Relaxed surfaces of Al10ScGa2NiMg (P4mm)

Miller indices refer to the conventional cell with roughly a = 4.1 Å, c = 14.9 Å. A slab's termination, or an adsorbate's site, needn't be the most stable one. Unless it was free, the lattice is the bulk crystal's, which may come from another functional.

A (001) slab (10 Al, 2 Ga, 1 Mg, 1 Ni and 1 Sc atoms), relaxed in PBEsol with the first 6 atoms held:
15
Lattice="4.0733 0 0 0 4.0733 0 0 0 27.5968" pbc="T T F"
Al 2.037 0 11.352
Al 0 2.037 11.352
Sc 0 0 13.431
Ga 2.037 2.037 13.488
Al 2.037 0 15.45
Al 0 2.037 15.45
Al 2.037 0 7.311
Al 0 2.037 7.311
Al 0 0 9.326
Al 2.037 2.037 9.337
Ni 0 0 16.718
Al 2.037 0 18.131
Al 0 2.037 18.131
Ga 2.037 2.037 20.025
Mg 0 0 20.367
